Relaxed crystal structures

TiNb4Mo3 (R-3m), relaxed in PBEsol:
{"group": "R-3m", "cell": {"a": 4.473, "c": 22.726}, "sites": [["Ti", "3a", 0, 0, 0], ["Mo", "3b", 0, 0, 0.5], ["Nb", "6c", 0, 0, 0.1268], ["Nb", "6c", 0, 0, 0.2546], ["Mo", "6c", 0, 0, 0.3766]]}
